Relaxed structures from a DFT study of interstitial C at the coincidence interface of Al3Sc(111) with two sheets of graphene

They can include metastable forms and reference structures, such as a clean host or a free molecule. Learned potentials proposed many of the starting structures, and made any amorphous part.

A slab (Al54C65Sc18), relaxed in r2SCAN+rVV10 with the first 44 atoms held:
137
Lattice="8.6554 4.9972 0 -8.6554 4.9972 0 0 0 32.02" pbc="T T F"
C -2.894 2.493 9.842
C 4.319 4.992 9.841
C 5.761 4.992 9.842
C 3.598 6.241 9.842
C 6.482 6.241 9.841
C 4.319 7.49 9.841
C -0.731 1.244 9.855
C 2.155 1.244 9.86
C -0.009 2.493 9.859
C 1.433 2.492 9.864
C 4.319 2.493 9.859
C -5.058 3.741 9.855
C -2.172 3.741 9.856
C -0.73 3.742 9.86
C 2.155 3.742 9.866
C 3.598 3.743 9.855
C 6.482 3.743 9.856
C -7.221 4.992 9.864
C -4.337 4.991 9.866
C -2.893 4.991 9.867
C -0.01 4.992 9.865
C 1.433 4.992 9.867
C 8.646 4.992 9.866
C -5.058 6.242 9.864
C -2.172 6.242 9.865
C -0.73 6.241 9.863
C 2.155 6.242 9.856
C -2.894 7.49 9.86
C -0.008 7.489 9.865
C 1.434 7.49 9.86
C -0.73 8.739 9.867
C 2.155 8.739 9.859
Al -2.2 2.061 13.476
Al 0.738 2.064 13.467
Al -6.503 4.604 13.467
Al -0.728 4.604 13.467
Al 5.04 4.607 13.476
Al -5.081 7.057 13.467
Al -2.149 7.057 13.467
Al 0.686 7.061 13.467
Al 3.625 7.058 13.476
Sc -3.615 4.575 13.609
Sc 2.155 4.575 13.609
Sc 7.925 4.575 13.609
C -2.067 1.197 5.54
C 0.835 1.197 6.411
C -1.383 2.383 6.385
C 0.116 2.435 6.403
C 2.981 2.446 6.424
C -4.232 2.468 6.402
C -6.391 3.704 6.419
C -3.519 3.711 6.411
C -2.087 3.707 6.403
C 0.812 3.68 6.412
C 2.265 3.687 6.419
C 5.136 3.68 6.41
C -5.674 4.944 6.425
C -1.356 4.933 6.412
C 0.094 4.942 6.415
C 2.996 4.942 6.411
C 4.424 4.922 6.402
C -8.54 4.955 6.402
C -4.235 4.95 6.425
C 7.273 5.007 6.385
C -6.389 6.194 6.424
C -3.51 6.194 6.425
C -2.078 6.194 6.42
C 0.817 6.194 6.416
C 2.264 6.194 6.413
C 5.216 6.194 6.385
C -4.235 7.437 6.424
C 0.094 7.446 6.414
C 2.996 7.446 6.411
C -1.356 7.455 6.412
C -2.087 8.681 6.402
C 0.812 8.707 6.412
C -2.067 1.197 7.095
Al 0.732 0.431 15.909
Al -3.618 2.888 15.911
Al 2.152 2.887 15.91
Al -5.082 5.427 15.909
Al -2.153 5.428 15.909
Al 0.689 5.427 15.909
Al 3.617 5.428 15.91
Al 6.46 5.426 15.91
Al -0.733 7.884 15.91
Sc -0.732 2.916 15.972
Sc 5.038 2.915 15.972
Sc 2.152 7.913 15.972
Al -0.735 1.254 18.308
Sc 2.151 1.253 18.301
Al -5.062 3.753 18.309
Al -2.18 3.754 18.308
Al 0.708 3.753 18.309
Al 3.59 3.753 18.308
Al 6.478 3.753 18.309
Al -3.62 6.25 18.307
Sc -0.735 6.251 18.301
Al 2.15 6.251 18.308
Sc 5.036 6.251 18.302
Al 0.705 8.751 18.307
Al -2.179 2.09 20.669
Al 0.709 2.09 20.67
Al 3.591 2.09 20.669
Al -6.507 4.589 20.67
Sc -3.622 4.589 20.677
Al -0.737 4.589 20.67
Sc 2.148 4.59 20.677
Al 5.034 4.589 20.67
Sc 7.919 4.59 20.677
Al -2.177 7.087 20.67
Al 0.706 7.088 20.669
Al 3.594 7.087 20.67
Sc -0.738 2.927 23.008
Sc 5.032 2.927 23.008
Sc 2.147 7.924 23.008
Al 0.681 0.415 23.068
Al -3.624 2.957 23.067
Al 2.147 2.957 23.067
Al -5.045 5.413 23.068
Al -2.204 5.412 23.068
Al 0.726 5.413 23.068
Al 3.566 5.412 23.068
Al 6.496 5.413 23.068
Al -0.738 7.954 23.067
Sc 2.144 1.268 25.352
Sc -0.741 6.265 25.352
Sc 5.029 6.265 25.352
Al -0.74 1.243 25.52
Al -5.045 3.778 25.52
Al -2.206 3.779 25.52
Al 0.725 3.778 25.52
Al 3.564 3.779 25.52
Al 6.495 3.778 25.52
Al -3.626 6.24 25.521
Al 2.145 6.24 25.52
Al 0.679 8.776 25.52

A slab (Al54C64Sc18), relaxed in r2SCAN+rVV10 with the first 44 atoms held:
136
Lattice="8.6554 4.9972 0 -8.6554 4.9972 0 0 0 32.02" pbc="T T F"
C -2.894 2.493 9.842
C 4.319 4.992 9.841
C 5.761 4.992 9.842
C 3.598 6.241 9.842
C 6.482 6.241 9.841
C 4.319 7.49 9.841
C -0.731 1.244 9.855
C 2.155 1.244 9.86
C -0.009 2.493 9.859
C 1.433 2.492 9.864
C 4.319 2.493 9.859
C -5.058 3.741 9.855
C -2.172 3.741 9.856
C -0.73 3.742 9.86
C 2.155 3.742 9.866
C 3.598 3.743 9.855
C 6.482 3.743 9.856
C -7.221 4.992 9.864
C -4.337 4.991 9.866
C -2.893 4.991 9.867
C -0.01 4.992 9.865
C 1.433 4.992 9.867
C 8.646 4.992 9.866
C -5.058 6.242 9.864
C -2.172 6.242 9.865
C -0.73 6.241 9.863
C 2.155 6.242 9.856
C -2.894 7.49 9.86
C -0.008 7.489 9.865
C 1.434 7.49 9.86
C -0.73 8.739 9.867
C 2.155 8.739 9.859
Al -2.2 2.061 13.476
Al 0.738 2.064 13.467
Al -6.503 4.604 13.467
Al -0.728 4.604 13.467
Al 5.04 4.607 13.476
Al -5.081 7.057 13.467
Al -2.149 7.057 13.467
Al 0.686 7.061 13.467
Al 3.625 7.058 13.476
Sc -3.615 4.575 13.609
Sc 2.155 4.575 13.609
Sc 7.925 4.575 13.609
C -1.048 0.67 6.469
C 0.395 0.671 6.47
C -3.212 1.92 6.468
C -1.769 1.92 6.469
C 1.116 1.919 6.47
C 2.559 1.92 6.47
C -5.376 3.169 6.468
C -3.933 3.169 6.468
C -1.048 3.169 6.47
C 0.395 3.169 6.47
C 3.28 3.169 6.47
C 4.723 3.169 6.469
C -7.54 4.418 6.47
C -6.096 4.419 6.469
C -3.212 4.418 6.47
C -1.769 4.418 6.47
C 1.116 4.418 6.47
C 2.559 4.419 6.47
C 5.444 4.418 6.468
C 6.887 4.418 6.469
C -5.376 5.667 6.47
C -3.933 5.668 6.47
C -1.048 5.667 6.47
C 0.395 5.668 6.47
C 3.28 5.667 6.468
C 4.723 5.668 6.468
C -3.212 6.917 6.47
C -1.769 6.917 6.47
C 1.116 6.917 6.469
C 2.559 6.917 6.468
C -1.048 8.166 6.47
C 0.395 8.166 6.47
Al 0.732 0.431 15.909
Al -3.618 2.888 15.911
Al 2.152 2.887 15.91
Al -5.081 5.427 15.909
Al -2.153 5.428 15.909
Al 0.689 5.427 15.909
Al 3.617 5.428 15.91
Al 6.46 5.426 15.91
Al -0.733 7.884 15.91
Sc -0.732 2.916 15.972
Sc 5.038 2.915 15.972
Sc 2.152 7.913 15.972
Al -0.735 1.254 18.308
Sc 2.151 1.254 18.301
Al -5.062 3.753 18.309
Al -2.18 3.754 18.308
Al 0.709 3.753 18.309
Al 3.59 3.754 18.308
Al 6.478 3.753 18.309
Al -3.62 6.251 18.307
Sc -0.735 6.251 18.301
Al 2.15 6.251 18.308
Sc 5.036 6.251 18.302
Al 0.705 8.751 18.307
Al -2.179 2.091 20.669
Al 0.709 2.09 20.67
Al 3.591 2.091 20.669
Al -6.507 4.589 20.67
Sc -3.622 4.59 20.677
Al -0.737 4.589 20.67
Sc 2.148 4.59 20.677
Al 5.034 4.589 20.67
Sc 7.919 4.59 20.677
Al -2.177 7.087 20.67
Al 0.706 7.088 20.669
Al 3.594 7.087 20.67
Sc -0.738 2.928 23.008
Sc 5.032 2.927 23.008
Sc 2.147 7.925 23.008
Al 0.681 0.415 23.068
Al -3.624 2.957 23.067
Al 2.147 2.957 23.067
Al -5.045 5.413 23.068
Al -2.204 5.412 23.068
Al 0.726 5.413 23.068
Al 3.566 5.412 23.068
Al 6.496 5.413 23.068
Al -0.738 7.955 23.067
Sc 2.144 1.268 25.352
Sc -0.741 6.266 25.352
Sc 5.029 6.266 25.352
Al -0.741 1.243 25.521
Al -5.045 3.779 25.52
Al -2.206 3.779 25.52
Al 0.725 3.779 25.52
Al 3.564 3.779 25.52
Al 6.495 3.779 25.52
Al -3.626 6.24 25.521
Al 2.145 6.24 25.521
Al 0.679 8.776 25.52

A slab (Al54C64Sc18), relaxed in r2SCAN+rVV10 with the first 44 atoms held:
136
Lattice="8.6554 4.9972 0 -8.6554 4.9972 0 0 0 32.02" pbc="T T F"
C -2.894 2.493 9.842
C 4.319 4.992 9.841
C 5.761 4.992 9.842
C 3.598 6.241 9.842
C 6.482 6.241 9.841
C 4.319 7.49 9.841
C -0.731 1.244 9.855
C 2.155 1.244 9.86
C -0.009 2.493 9.859
C 1.433 2.492 9.864
C 4.319 2.493 9.859
C -5.058 3.741 9.855
C -2.172 3.741 9.856
C -0.73 3.742 9.86
C 2.155 3.742 9.866
C 3.598 3.743 9.855
C 6.482 3.743 9.856
C -7.221 4.992 9.864
C -4.337 4.991 9.866
C -2.893 4.991 9.867
C -0.01 4.992 9.865
C 1.433 4.992 9.867
C 8.646 4.992 9.866
C -5.058 6.242 9.864
C -2.172 6.242 9.865
C -0.73 6.241 9.863
C 2.155 6.242 9.856
C -2.894 7.49 9.86
C -0.008 7.489 9.865
C 1.434 7.49 9.86
C -0.73 8.739 9.867
C 2.155 8.739 9.859
Al -2.2 2.061 13.476
Al 0.738 2.064 13.467
Al -6.503 4.604 13.467
Al -0.728 4.604 13.467
Al 5.04 4.607 13.476
Al -5.081 7.057 13.467
Al -2.149 7.057 13.467
Al 0.686 7.061 13.467
Al 3.625 7.058 13.476
Sc -3.615 4.575 13.609
Sc 2.155 4.575 13.609
Sc 7.925 4.575 13.609
C -2.056 1.232 6.485
C 0.828 1.232 6.487
C -4.22 2.481 6.485
C -1.335 2.481 6.486
C 0.108 2.481 6.487
C 2.992 2.481 6.487
C -6.384 3.73 6.487
C -3.499 3.73 6.486
C -2.056 3.73 6.486
C 0.828 3.73 6.487
C 2.272 3.73 6.487
C 5.156 3.73 6.486
C -8.547 4.98 6.487
C -5.663 4.98 6.487
C -4.22 4.98 6.487
C -1.336 4.979 6.487
C 0.108 4.98 6.487
C 2.992 4.979 6.486
C 4.436 4.98 6.485
C 7.32 4.98 6.486
C -6.384 6.229 6.488
C -3.499 6.229 6.487
C -2.056 6.229 6.487
C 0.828 6.229 6.487
C 2.272 6.229 6.486
C 5.156 6.229 6.484
C -4.22 7.478 6.487
C -1.335 7.478 6.487
C 0.108 7.478 6.487
C 2.992 7.478 6.486
C -2.056 8.728 6.486
C 0.828 8.727 6.487
Al 0.731 0.43 15.91
Al -3.619 2.888 15.911
Al 2.151 2.887 15.91
Al -5.083 5.426 15.909
Al -2.154 5.427 15.91
Al 0.688 5.426 15.909
Al 3.615 5.427 15.911
Al 6.459 5.426 15.91
Al -0.734 7.884 15.91
Sc -0.733 2.915 15.973
Sc 5.037 2.915 15.973
Sc 2.151 7.913 15.973
Al -0.736 1.252 18.308
Sc 2.149 1.253 18.302
Al -5.063 3.752 18.31
Al -2.181 3.753 18.308
Al 0.708 3.753 18.309
Al 3.589 3.753 18.309
Al 6.478 3.752 18.31
Sc -0.736 6.25 18.302
Sc 5.035 6.25 18.302
Al -3.621 6.25 18.308
Al 2.149 6.25 18.309
Al 0.704 8.75 18.309
Al -2.182 2.088 20.67
Al 0.707 2.088 20.67
Al 3.589 2.089 20.671
Al -6.508 4.587 20.67
Sc -3.624 4.588 20.679
Al -0.739 4.588 20.67
Sc 2.146 4.588 20.68
Al 5.031 4.588 20.67
Sc 7.917 4.589 20.679
Al -2.179 7.087 20.669
Al 0.704 7.087 20.671
Al 3.591 7.085 20.67
Sc -0.74 2.926 23.006
Sc 5.031 2.927 23.008
Sc 2.146 7.924 23.008
Al 0.682 0.415 23.068
Al -3.625 2.957 23.07
Al 2.145 2.956 23.069
Al -5.044 5.411 23.072
Al -2.203 5.412 23.068
Al 0.724 5.412 23.071
Al 3.566 5.412 23.07
Al 6.495 5.412 23.071
Al -0.739 7.956 23.071
Sc 2.142 1.267 25.355
Sc -0.743 6.265 25.354
Sc 5.028 6.265 25.356
Al -0.74 1.242 25.517
Al -5.048 3.778 25.519
Al -2.207 3.779 25.517
Al 0.719 3.775 25.521
Al 3.562 3.777 25.52
Al 6.494 3.776 25.518
Al -3.628 6.24 25.523
Al 2.141 6.239 25.521
Al 0.677 8.774 25.522
